Relaxed structures from a DFT study of interstitial H near the interface of SiO2 on Si(001) under 1.5% biaxial tension

They can include metastable forms and reference structures, such as a clean host or a free molecule. Learned potentials proposed many of the starting structures, and made any amorphous part.

A periodic cell (H7O69Si133, charge +1), relaxed in r2SCAN:
209
Lattice="11.0519 0 0 0 11.0519 0 0.5807 0.1501 29.684" pbc="T T T"
O 2.835 8.328 0.147
O 8.43 2.754 0.25
Si 1.675 7.226 0.6
Si 3.964 9.453 0.63
Si 1.313 1.291 0.711
Si 4.46 4.185 0.662
Si 9.284 9.252 0.721
Si 7.348 1.612 0.777
Si 9.546 3.835 0.835
Si 7.575 7.51 0.756
Si 2.862 5.52 1.835
Si 0.083 8.339 1.949
Si 5.659 8.342 1.91
Si 2.862 0.03 1.968
Si 8.436 5.611 1.953
Si 0.046 2.667 2.133
Si 5.754 2.822 2.055
Si 8.42 11.021 2.06
Si 4.287 6.885 3.234
Si 4.285 1.408 3.303
Si 1.505 4.156 3.279
Si 9.854 6.897 3.343
Si 1.464 9.713 3.325
Si 7.077 4.24 3.377
Si 6.944 9.721 3.364
Si 9.776 1.299 3.47
Si 2.891 2.788 4.643
Si 2.891 8.287 4.597
Si 8.398 8.3 4.64
Si 5.617 0.046 4.716
Si 8.418 2.787 4.707
Si 0.162 5.521 4.685
Si 5.634 5.563 4.682
Si 0.134 11.024 4.767
Si 1.518 1.404 6.027
Si 7.018 1.421 6.045
Si 9.824 4.145 6.035
Si 4.264 4.165 6.014
Si 1.538 6.92 6.005
Si 7.029 6.937 6.02
Si 9.768 9.649 6.047
Si 4.237 9.672 6.003
Si 8.418 5.533 7.348
Si 5.641 2.797 7.373
Si 11.189 2.765 7.389
Si 2.898 5.545 7.375
Si 5.639 8.317 7.362
Si 11.178 8.276 7.355
Si 2.877 11.059 7.361
Si 8.404 11.07 7.377
Si 4.258 1.402 8.69
Si 9.793 1.388 8.738
Si 1.522 4.148 8.719
Si 7.042 4.165 8.714
Si 4.279 6.929 8.731
Si 9.806 6.895 8.699
Si 1.49 9.675 8.703
Si 7.009 9.7 8.72
Si 5.62 0.05 10.048
Si 11.181 5.514 10.048
Si 8.407 8.281 10.014
Si 2.909 2.772 10.064
Si 8.407 2.782 10.079
Si 5.675 5.543 10.067
Si 2.876 8.317 10.063
Si 11.178 11.044 10.07
Si 1.534 1.377 11.399
Si 6.976 1.425 11.416
Si 4.304 4.154 11.414
Si 9.812 4.156 11.423
Si 1.514 6.884 11.387
Si 7.059 6.922 11.412
Si 9.766 9.641 11.371
Si 4.242 9.74 11.401
Si 11.215 2.753 12.719
Si 2.938 5.538 12.741
Si 11.127 8.216 12.698
Si 5.651 8.352 12.674
Si 8.336 11.018 12.663
Si 5.644 2.817 12.849
Si 8.44 5.541 12.79
Si 2.884 11.091 12.824
Si 9.739 1.337 13.914
Si 4.322 7.002 14.039
Si 1.444 9.58 13.995
Si 1.575 4.125 14.067
Si 6.981 9.683 14.086
Si 4.263 1.441 14.241
Si 7.071 4.216 14.197
Si 9.813 6.894 14.181
Si 11.034 10.92 15.224
Si 8.509 2.715 15.376
Si 11.267 5.462 15.438
Si 2.847 8.289 15.371
Si 8.387 8.34 15.449
Si 5.812 5.835 15.466
Si 5.668 11.072 15.517
Si 3.077 3.036 15.589
O 1.056 0.888 15.935
Si 10.274 3.683 16.617
Si 4.25 4.712 16.69
Si 1.81 6.647 16.728
Si 4.08 9.754 16.711
Si 9.519 9.918 16.724
Si 7.384 1.165 16.752
Si 6.999 7.249 17.006
Si 0.836 2.035 17.055
O 2.348 2.642 17.066
O 3.043 5.693 17.27
O 8.465 11.075 17.27
H 3.191 10.67 17.485
O 5.075 4.055 17.945
O 6.853 2.04 18.043
H 9.889 4.051 17.998
O 1.05 7.301 18.028
O 10.122 9.125 18.045
Si 5.493 8.654 18.17
O 11.403 1.235 18.385
Si 6.401 3.471 18.647
O 7.641 4.537 18.638
O 9.661 6.551 18.72
Si 10.736 7.784 18.73
Si 8.085 6.105 18.815
O 6.107 9.94 19.028
O 4.94 7.619 19.351
Si 11.138 1.19 19.965
O 5.967 3.231 20.183
O 9.54 1.086 20.314
O 11.123 8.207 20.256
O 7.806 6.372 20.448
Si 5.807 10.529 20.507
O 0.716 10.851 20.548
O 4.914 0.817 20.573
O 0.755 2.524 20.567
O 3.377 2.901 20.819
Si 4.679 7.807 20.934
Si 4.881 2.375 21.017
O 1.749 4.947 21.166
Si 11.123 9.52 21.2
O 7.238 10.887 21.158
O 3.174 7.314 21.261
O 5.006 9.353 21.321
Si 8.773 0.194 21.434
Si 1.908 3.317 21.374
O 9.551 9.81 21.583
O 5.688 6.886 21.846
Si 7.104 6.157 21.863
Si 2.463 6.092 22.061
H 8.469 7.919 22.412
O 5.393 2.595 22.545
O 7.135 4.713 22.546
O 0.871 9.207 22.563
O 8.852 1.008 22.815
O 1.678 2.868 22.903
O 3.636 5.313 22.863
O 8.1 7.184 22.952
O 1.44 6.718 23.151
Si 6.337 3.557 23.432
H 2.12 3.336 23.62
Si 0.816 8.092 23.723
O 10.311 7.79 24.068
O 7.363 2.617 24.249
Si 8.242 1.246 24.281
Si 4.029 5.196 24.419
O 5.433 4.4 24.467
Si 8.877 7.356 24.565
O 7.349 10.976 24.673
O 2.811 4.33 25.055
O 4.186 6.669 25.054
O 1.514 8.617 25.055
O 8.822 5.907 25.24
O 9.505 1.469 25.261
O 8.164 8.55 25.357
O 5.646 8.889 25.434
H 2.941 10.659 25.523
Si 7.031 9.717 25.66
O 0.822 2.759 25.878
Si 4.715 7.744 26.154
Si 2.286 9.518 26.171
Si 2.102 3.638 26.343
Si 10.39 2.265 26.358
O 9.56 3.647 26.664
Si 9.144 5.213 26.719
O 3.437 8.519 26.785
O 3.226 2.697 27.014
O 5.444 4.18 27.136
O 7.029 10.345 27.148
O 5.584 6.876 27.223
O 1.216 10.085 27.25
O 1.676 4.84 27.32
O 10.378 6.085 27.334
O 10.628 1.181 27.547
O 5.449 1.465 27.452
O 7.769 5.373 27.536
Si 4.673 2.863 27.721
Si 6.177 5.474 27.813
Si 6.236 0.25 28.209
Si 0.603 5.606 28.253
Si 11.277 10.904 28.255
O 10.145 9.882 28.823
O 1.401 6.817 28.966
H 7.873 7.414 29.003
O 5.182 10.352 28.987
O 7.319 0.961 29.163
O 4.488 3.182 29.296
O 11.04 4.53 29.274
H 2.429 2.338 29.365
O 5.908 5.4 29.409
O 1.021 0.309 29.576

A periodic cell (H7O69Si133, net moment 1 μB), relaxed in r2SCAN:
209
Lattice="11.0519 0 0 0 11.0519 0 0.5807 0.1501 29.684" pbc="T T T"
O 2.85 8.325 0.164
O 8.447 2.746 0.264
Si 1.694 7.224 0.634
Si 1.319 1.291 0.734
Si 4.461 4.192 0.674
Si 9.292 9.25 0.747
Si 3.975 9.454 0.653
Si 7.356 1.609 0.789
Si 7.585 7.507 0.781
Si 9.563 3.82 0.867
Si 2.871 5.516 1.866
Si 5.669 8.341 1.933
Si 2.867 0.026 1.989
Si 8.45 5.605 1.97
Si 0.093 8.338 1.972
Si 5.761 2.824 2.062
Si 8.423 11.017 2.081
Si 0.052 2.651 2.169
Si 4.294 1.41 3.319
Si 1.513 4.148 3.305
Si 4.298 6.883 3.261
Si 7.085 4.237 3.394
Si 9.864 6.893 3.365
Si 1.472 9.709 3.351
Si 6.951 9.719 3.389
Si 9.778 1.287 3.501
Si 2.9 8.282 4.616
Si 5.622 0.046 4.732
Si 2.901 2.784 4.662
Si 8.422 2.783 4.724
Si 0.17 5.514 4.704
Si 5.645 5.56 4.701
Si 8.406 8.296 4.656
Si 0.14 11.015 4.791
Si 1.525 1.4 6.047
Si 4.273 4.162 6.033
Si 1.547 6.914 6.023
Si 7.039 6.934 6.04
Si 4.245 9.67 6.021
Si 7.024 1.418 6.063
Si 9.83 4.139 6.054
Si 9.774 9.64 6.069
Si 0.144 2.76 7.4
Si 5.649 2.793 7.384
Si 2.907 5.54 7.386
Si 8.428 5.528 7.359
Si 5.647 8.315 7.373
Si 11.185 8.267 7.367
Si 2.884 11.054 7.373
Si 8.41 11.065 7.387
Si 4.266 1.399 8.699
Si 9.799 1.383 8.748
Si 1.53 4.143 8.73
Si 7.052 4.159 8.724
Si 4.286 6.927 8.742
Si 9.815 6.888 8.714
Si 1.496 9.668 8.712
Si 7.016 9.697 8.734
Si 8.415 8.276 10.013
Si 5.625 11.1 10.048
Si 2.918 2.767 10.063
Si 8.414 2.777 10.08
Si 5.684 5.539 10.064
Si 11.191 5.507 10.05
Si 2.882 8.312 10.063
Si 11.183 11.036 10.067
Si 1.541 1.37 11.392
Si 6.981 1.422 11.419
Si 9.82 4.149 11.423
Si 4.314 4.15 11.409
Si 1.524 6.877 11.39
Si 7.068 6.917 11.411
Si 9.774 9.634 11.371
Si 4.245 9.738 11.399
Si 8.345 11.011 12.649
Si 11.226 2.746 12.704
Si 2.951 5.531 12.73
Si 11.132 8.21 12.685
Si 5.655 8.347 12.655
Si 5.649 2.817 12.835
Si 8.448 5.535 12.778
Si 2.887 11.087 12.811
Si 9.751 1.327 13.898
Si 4.331 7.001 14.03
Si 1.445 9.576 13.981
Si 1.589 4.116 14.053
Si 6.987 9.672 14.069
Si 4.263 1.446 14.222
Si 7.079 4.211 14.185
Si 9.82 6.887 14.171
Si 11.033 10.91 15.205
Si 8.525 2.712 15.348
Si 2.845 8.281 15.35
Si 11.28 5.456 15.416
Si 8.388 8.327 15.436
Si 5.821 5.827 15.451
Si 5.683 11.08 15.479
Si 3.085 3.033 15.578
O 1.058 0.871 15.932
Si 10.28 3.684 16.596
Si 7.4 1.166 16.717
Si 4.259 4.71 16.679
Si 1.813 6.641 16.716
Si 4.089 9.765 16.662
Si 9.518 9.906 16.704
Si 0.838 2.032 17.033
Si 7.028 7.208 17.012
O 2.354 2.631 17.056
O 3.055 5.695 17.27
O 8.46 11.064 17.261
H 3.23 10.656 17.499
O 5.088 4.068 17.949
O 6.855 2.028 18.021
H 9.891 4.051 17.977
O 1.047 7.287 18.021
O 10.117 9.115 18.033
Si 5.496 8.627 18.085
O 11.409 1.241 18.375
Si 6.413 3.461 18.634
O 7.652 4.523 18.675
Si 10.737 7.782 18.728
O 9.664 6.547 18.754
Si 8.088 6.097 18.884
O 6.111 9.882 19.03
O 4.883 7.649 19.306
Si 11.138 1.203 19.948
O 5.96 3.157 20.157
O 11.154 8.233 20.239
O 9.54 1.137 20.306
Si 5.869 10.621 20.406
O 7.796 6.369 20.492
O 0.728 10.875 20.548
O 4.849 0.784 20.579
O 0.745 2.54 20.558
O 3.356 2.909 20.781
Si 4.644 7.648 20.869
Si 4.849 2.378 21.007
O 7.237 10.956 21.129
O 1.719 4.949 21.163
Si 11.116 9.537 21.19
O 3.129 7.314 21.257
O 4.956 9.356 21.294
Si 8.798 0.234 21.431
Si 1.893 3.323 21.365
O 9.559 9.866 21.534
O 5.663 6.858 21.798
Si 7.152 6.188 21.963
Si 2.4 6.091 22.083
H 4.511 9.676 22.094
O 7.045 4.638 22.437
O 5.336 2.545 22.54
O 0.859 9.218 22.561
O 8.84 1.022 22.822
O 1.702 2.856 22.893
O 3.591 5.33 22.864
O 1.382 6.731 23.145
O 7.884 7.041 23.127
Si 6.302 3.541 23.394
H 2.104 3.341 23.623
Si 0.708 8.092 23.718
O 10.217 7.795 24.002
O 7.314 2.598 24.23
Si 8.22 1.249 24.293
O 5.396 4.378 24.437
Si 4.009 5.196 24.419
Si 8.76 7.319 24.473
O 7.338 10.97 24.673
O 4.186 6.673 25.035
O 2.785 4.338 25.054
O 1.43 8.594 25.056
O 9.476 1.504 25.272
O 8.88 5.921 25.291
O 8.137 8.525 25.377
O 5.61 8.915 25.428
H 2.886 10.613 25.469
Si 7.037 9.695 25.664
O 0.813 2.757 25.886
Si 4.702 7.749 26.148
Si 2.232 9.489 26.154
Si 10.373 2.282 26.379
Si 2.09 3.641 26.354
O 9.57 3.667 26.71
Si 9.153 5.245 26.751
O 3.397 8.501 26.758
O 3.228 2.706 27.011
O 5.441 4.19 27.134
O 7.017 10.346 27.146
O 5.569 6.883 27.216
O 1.198 10.088 27.246
O 1.669 4.843 27.328
O 10.374 6.09 27.43
O 10.613 1.179 27.549
O 5.447 1.47 27.465
O 7.763 5.383 27.559
Si 4.674 2.873 27.727
Si 6.173 5.485 27.818
Si 6.239 0.251 28.218
Si 0.615 5.596 28.301
Si 11.271 10.909 28.265
O 10.149 9.888 28.847
O 1.432 6.802 28.999
H 7.878 7.415 29.028
O 5.189 10.355 29.005
O 7.327 0.964 29.167
O 4.487 3.195 29.298
O 11.094 4.499 29.323
H 2.441 2.354 29.406
O 5.888 5.416 29.411
O 1.038 0.324 29.566

A periodic cell (H7O69Si133, net moment 1 μB), relaxed in r2SCAN:
209
Lattice="11.0519 0 0 0 11.0519 0 0.5807 0.1501 29.684" pbc="T T T"
O 2.825 8.325 0.158
O 8.42 2.75 0.263
Si 1.667 7.225 0.627
Si 1.307 1.292 0.737
Si 4.452 4.183 0.689
Si 9.274 9.249 0.749
Si 3.952 9.449 0.656
Si 7.339 1.611 0.804
Si 7.568 7.509 0.786
Si 9.534 3.828 0.861
Si 2.852 5.517 1.856
Si 5.648 8.342 1.931
Si 2.852 0.026 1.99
Si 8.43 5.607 1.975
Si 0.073 8.337 1.972
Si 5.746 2.82 2.079
Si 8.409 11.017 2.083
Si 11.086 2.659 2.155
Si 4.275 1.407 3.325
Si 1.495 4.15 3.299
Si 4.277 6.884 3.257
Si 1.454 9.71 3.349
Si 7.069 4.241 3.401
Si 9.846 6.894 3.367
Si 6.932 9.72 3.387
Si 9.763 1.295 3.495
Si 2.881 8.283 4.611
Si 5.605 0.044 4.732
Si 2.881 2.785 4.657
Si 8.406 2.786 4.721
Si 0.154 5.514 4.699
Si 5.623 5.564 4.698
Si 8.388 8.297 4.65
Si 0.123 11.02 4.784
Si 1.507 1.402 6.042
Si 4.253 4.163 6.028
Si 1.529 6.915 6.018
Si 7.02 6.938 6.035
Si 4.226 9.669 6.018
Si 7.007 1.42 6.059
Si 9.814 4.14 6.05
Si 9.756 9.644 6.061
Si 5.63 2.796 7.377
Si 11.179 2.762 7.395
Si 2.889 5.541 7.38
Si 8.409 5.53 7.351
Si 5.628 8.316 7.369
Si 11.167 8.27 7.357
Si 2.866 11.056 7.366
Si 8.393 11.066 7.38
Si 4.248 1.401 8.693
Si 9.781 1.384 8.742
Si 1.512 4.145 8.724
Si 7.033 4.162 8.716
Si 4.268 6.927 8.736
Si 9.795 6.892 8.704
Si 1.477 9.67 8.705
Si 6.998 9.699 8.727
Si 5.608 0.05 10.043
Si 11.171 5.51 10.043
Si 8.397 8.278 10.007
Si 2.9 2.768 10.057
Si 8.395 2.78 10.073
Si 5.665 5.539 10.06
Si 2.864 8.314 10.057
Si 11.165 11.038 10.063
Si 1.523 1.372 11.389
Si 6.963 1.425 11.413
Si 4.295 4.15 11.406
Si 9.8 4.152 11.416
Si 1.504 6.88 11.382
Si 7.049 6.92 11.405
Si 9.755 9.637 11.367
Si 4.228 9.74 11.393
Si 8.326 11.015 12.648
Si 11.204 2.749 12.701
Si 2.93 5.534 12.726
Si 11.116 8.214 12.684
Si 5.638 8.351 12.655
Si 5.63 2.815 12.836
Si 8.428 5.537 12.774
Si 2.871 11.089 12.81
Si 9.731 1.332 13.899
Si 1.566 4.119 14.049
Si 4.31 7.002 14.024
Si 1.431 9.578 13.982
Si 6.966 9.681 14.07
Si 4.247 1.44 14.227
Si 7.06 4.213 14.183
Si 9.801 6.89 14.166
Si 11.018 10.913 15.208
Si 8.498 2.71 15.354
Si 11.257 5.458 15.416
Si 5.798 5.831 15.448
Si 2.835 8.286 15.354
Si 8.371 8.334 15.431
Si 5.656 11.07 15.5
Si 3.063 3.033 15.573
O 1.036 0.87 15.946
Si 10.258 3.682 16.595
Si 7.373 1.163 16.732
Si 4.236 4.71 16.672
Si 1.798 6.643 16.708
Si 4.072 9.749 16.696
Si 9.5 9.912 16.703
Si 0.818 2.036 17.043
Si 6.984 7.244 16.992
O 2.332 2.639 17.054
O 3.031 5.691 17.26
O 8.45 11.072 17.26
H 3.187 10.661 17.482
O 5.061 4.056 17.935
O 6.842 2.038 18.03
H 9.873 4.052 17.977
O 1.036 7.295 18.013
O 10.105 9.122 18.033
Si 5.481 8.647 18.158
O 11.392 1.258 18.392
Si 6.386 3.468 18.632
O 7.627 4.534 18.642
O 9.646 6.548 18.718
Si 10.722 7.781 18.71
Si 8.069 6.104 18.804
O 6.096 9.929 19.029
O 4.925 7.615 19.348
Si 11.122 1.193 19.966
O 5.949 3.223 20.169
O 11.113 8.204 20.24
O 9.524 1.086 20.32
O 7.797 6.371 20.446
Si 5.794 10.521 20.503
O 0.698 10.849 20.541
O 4.899 0.809 20.573
O 0.737 2.517 20.596
O 3.362 2.892 20.823
Si 4.668 7.802 20.93
Si 4.869 2.369 21.009
O 1.738 4.939 21.183
Si 11.108 9.512 21.185
O 7.222 10.884 21.162
O 3.165 7.306 21.266
O 4.993 9.348 21.323
Si 8.758 0.185 21.434
Si 1.898 3.309 21.388
O 9.535 9.8 21.572
O 5.677 6.881 21.845
Si 7.095 6.154 21.859
Si 2.453 6.089 22.071
H 8.463 7.912 22.416
O 5.385 2.592 22.537
O 7.123 4.71 22.545
O 0.853 9.201 22.552
O 8.845 0.986 22.823
O 1.681 2.863 22.922
O 3.623 5.312 22.878
O 8.091 7.18 22.956
O 1.427 6.719 23.156
Si 6.326 3.552 23.428
H 2.118 3.337 23.637
Si 0.802 8.096 23.721
O 10.298 7.797 24.072
O 7.355 2.611 24.241
Si 8.235 1.24 24.287
Si 4.021 5.191 24.433
O 5.422 4.388 24.469
Si 8.866 7.356 24.573
O 7.338 10.975 24.689
O 1.506 8.63 25.047
O 2.802 4.33 25.072
O 4.188 6.665 25.063
O 9.499 1.474 25.262
O 8.82 5.909 25.25
O 8.151 8.549 25.364
O 5.634 8.89 25.453
H 2.935 10.659 25.542
Si 7.02 9.718 25.681
O 0.814 2.758 25.892
Si 4.705 7.739 26.171
Si 2.272 9.517 26.181
Si 10.38 2.264 26.371
Si 2.093 3.637 26.364
O 9.549 3.646 26.669
Si 9.137 5.214 26.733
O 3.417 8.509 26.788
O 3.219 2.696 27.028
O 5.435 4.178 27.147
O 5.571 6.872 27.239
O 7.019 10.347 27.165
O 1.664 4.839 27.336
O 10.373 6.082 27.347
O 1.194 10.079 27.251
O 5.439 1.462 27.469
O 7.758 5.373 27.54
O 10.613 1.174 27.551
Si 4.666 2.862 27.742
Si 6.167 5.47 27.833
Si 6.225 0.249 28.235
Si 0.592 5.602 28.28
Si 11.266 10.901 28.272
O 10.139 9.883 28.844
O 1.393 6.812 28.987
H 7.864 7.41 29.031
O 5.17 10.347 29.003
O 7.307 0.963 29.183
O 4.482 3.185 29.311
O 11.022 4.522 29.287
H 2.426 2.348 29.399
O 5.902 5.394 29.425
O 1.028 0.317 29.572

A periodic cell (H7O69Si133, charge +1), relaxed in HSE06:
209
Lattice="11.0519 0 0 0 11.0519 0 0.5807 0.1501 29.684" pbc="T T T"
O 2.865 8.325 0.174
O 8.451 2.759 0.281
Si 1.706 7.226 0.626
Si 3.987 9.458 0.648
Si 1.331 1.287 0.728
Si 4.47 4.197 0.675
Si 9.307 9.262 0.746
Si 7.364 1.618 0.788
Si 7.602 7.515 0.79
Si 9.574 3.831 0.859
Si 2.887 5.528 1.866
Si 5.68 8.347 1.93
Si 2.871 0.021 1.988
Si 8.46 5.611 1.972
Si 0.105 8.34 1.965
Si 5.763 2.822 2.061
Si 8.433 11.027 2.077
Si 0.069 2.661 2.156
Si 4.298 1.408 3.312
Si 1.525 4.156 3.296
Si 4.31 6.891 3.256
Si 1.48 9.709 3.345
Si 7.091 4.24 3.383
Si 9.875 6.899 3.356
Si 6.962 9.725 3.379
Si 9.792 1.298 3.486
Si 2.908 8.286 4.611
Si 8.416 8.3 4.646
Si 5.631 0.048 4.724
Si 2.909 2.788 4.654
Si 8.431 2.788 4.713
Si 0.18 5.521 4.696
Si 5.654 5.564 4.693
Si 0.149 11.022 4.779
Si 1.534 1.405 6.033
Si 7.034 1.422 6.049
Si 9.838 4.145 6.037
Si 4.282 4.165 6.02
Si 1.555 6.918 6.013
Si 7.048 6.937 6.025
Si 4.254 9.674 6.009
Si 9.783 9.647 6.053
Si 8.435 5.532 7.348
Si 0.151 2.765 7.388
Si 5.659 2.796 7.374
Si 2.915 5.543 7.377
Si 5.655 8.317 7.362
Si 11.194 8.273 7.357
Si 2.893 11.059 7.363
Si 8.418 11.069 7.377
Si 4.275 1.401 8.686
Si 9.808 1.387 8.733
Si 1.536 4.147 8.716
Si 7.059 4.164 8.711
Si 4.294 6.93 8.727
Si 9.821 6.893 8.697
Si 1.505 9.673 8.699
Si 7.024 9.699 8.716
Si 11.197 5.513 10.043
Si 8.421 8.279 10.006
Si 5.635 11.1 10.042
Si 2.925 2.77 10.054
Si 8.421 2.779 10.073
Si 5.69 5.542 10.056
Si 2.89 8.315 10.057
Si 11.192 11.042 10.059
Si 1.551 1.373 11.382
Si 6.99 1.422 11.408
Si 4.319 4.154 11.399
Si 9.826 4.154 11.411
Si 1.529 6.884 11.381
Si 7.071 6.921 11.399
Si 9.782 9.639 11.357
Si 4.255 9.738 11.391
Si 8.352 11.01 12.646
Si 11.234 2.749 12.696
Si 2.955 5.536 12.727
Si 11.14 8.219 12.685
Si 5.659 8.346 12.659
Si 5.654 2.817 12.83
Si 8.45 5.54 12.771
Si 2.896 11.09 12.809
Si 9.762 1.331 13.884
Si 1.592 4.119 14.043
Si 4.334 6.998 14.03
Si 1.458 9.583 13.984
Si 6.992 9.673 14.065
Si 4.272 1.444 14.218
Si 7.08 4.216 14.172
Si 9.82 6.892 14.158
Si 11.038 10.916 15.209
Si 8.529 2.712 15.326
Si 11.28 5.458 15.396
Si 2.854 8.284 15.359
Si 8.384 8.321 15.434
Si 5.821 5.824 15.456
Si 5.686 11.076 15.479
Si 3.083 3.033 15.575
O 1.041 0.876 15.952
Si 10.274 3.692 16.575
Si 7.404 1.173 16.703
Si 4.256 4.707 16.684
Si 1.806 6.636 16.708
Si 4.101 9.763 16.671
Si 9.514 9.904 16.693
Si 0.832 2.045 17.045
O 2.345 2.641 17.04
Si 7.016 7.22 17.007
O 3.044 5.689 17.247
O 8.469 11.073 17.226
H 3.224 10.67 17.465
O 5.09 4.079 17.949
H 9.849 4.089 17.935
O 6.873 2.071 17.971
O 1.014 7.26 18.001
O 10.115 9.103 18.005
Si 5.508 8.651 18.118
O 11.409 1.285 18.396
Si 6.403 3.46 18.646
O 7.628 4.542 18.722
Si 10.728 7.785 18.728
O 9.636 6.566 18.797
Si 8.063 6.115 18.883
O 6.117 9.9 19.023
O 4.889 7.616 19.287
Si 11.14 1.218 19.971
O 5.944 3.106 20.147
O 11.177 8.252 20.218
O 9.547 1.147 20.319
O 7.722 6.428 20.491
Si 5.843 10.492 20.5
O 0.737 10.888 20.547
O 4.858 0.714 20.586
O 0.749 2.552 20.586
O 3.374 2.86 20.802
Si 4.629 7.806 20.846
Si 4.859 2.283 20.999
O 7.246 10.947 21.117
O 1.791 4.915 21.247
O 3.147 7.314 21.236
Si 11.125 9.55 21.181
O 5.112 9.261 21.329
Si 8.787 0.221 21.419
Si 1.926 3.276 21.398
O 9.568 9.861 21.506
O 5.547 6.68 21.786
Si 7.183 6.143 21.967
Si 2.415 6.131 22.086
H 4.847 6.098 22.3
O 7.043 4.609 22.433
O 5.352 2.511 22.53
O 0.846 9.209 22.556
O 8.858 0.993 22.822
O 1.736 2.795 22.917
O 3.715 5.476 22.888
O 7.826 7.031 23.137
O 1.413 6.74 23.166
Si 6.311 3.485 23.387
H 2.128 3.27 23.654
Si 0.694 8.097 23.714
O 10.199 7.755 23.945
O 7.337 2.58 24.225
Si 8.244 1.229 24.285
O 5.401 4.341 24.419
Si 4.042 5.188 24.482
Si 8.751 7.321 24.467
O 7.359 10.969 24.693
O 2.777 4.346 25.018
O 4.245 6.639 25.113
O 1.371 8.591 25.074
O 9.496 1.507 25.262
O 8.875 5.928 25.285
O 8.146 8.532 25.365
H 2.863 10.604 25.437
O 5.628 8.91 25.483
Si 7.047 9.703 25.675
O 0.819 2.767 25.884
Si 2.213 9.491 26.138
Si 4.713 7.764 26.2
Si 2.09 3.654 26.341
Si 10.378 2.288 26.369
O 9.576 3.674 26.697
Si 9.157 5.249 26.742
O 3.377 8.501 26.745
O 3.245 2.743 26.992
O 5.448 4.219 27.14
O 1.201 10.1 27.245
O 7.027 10.364 27.155
O 1.671 4.859 27.306
O 5.566 6.911 27.29
O 10.379 6.092 27.421
O 10.62 1.188 27.542
O 5.452 1.493 27.482
O 7.771 5.399 27.553
Si 4.682 2.898 27.725
Si 6.188 5.502 27.839
Si 6.246 0.268 28.219
Si 0.62 5.603 28.288
Si 11.275 10.92 28.257
O 10.158 9.9 28.853
O 1.444 6.794 29.002
H 7.902 7.417 29.04
O 5.201 10.372 29.014
O 7.329 0.977 29.174
O 4.478 3.225 29.292
O 11.101 4.511 29.317
H 2.483 2.338 29.409
O 5.927 5.405 29.432
O 1.036 0.337 29.561
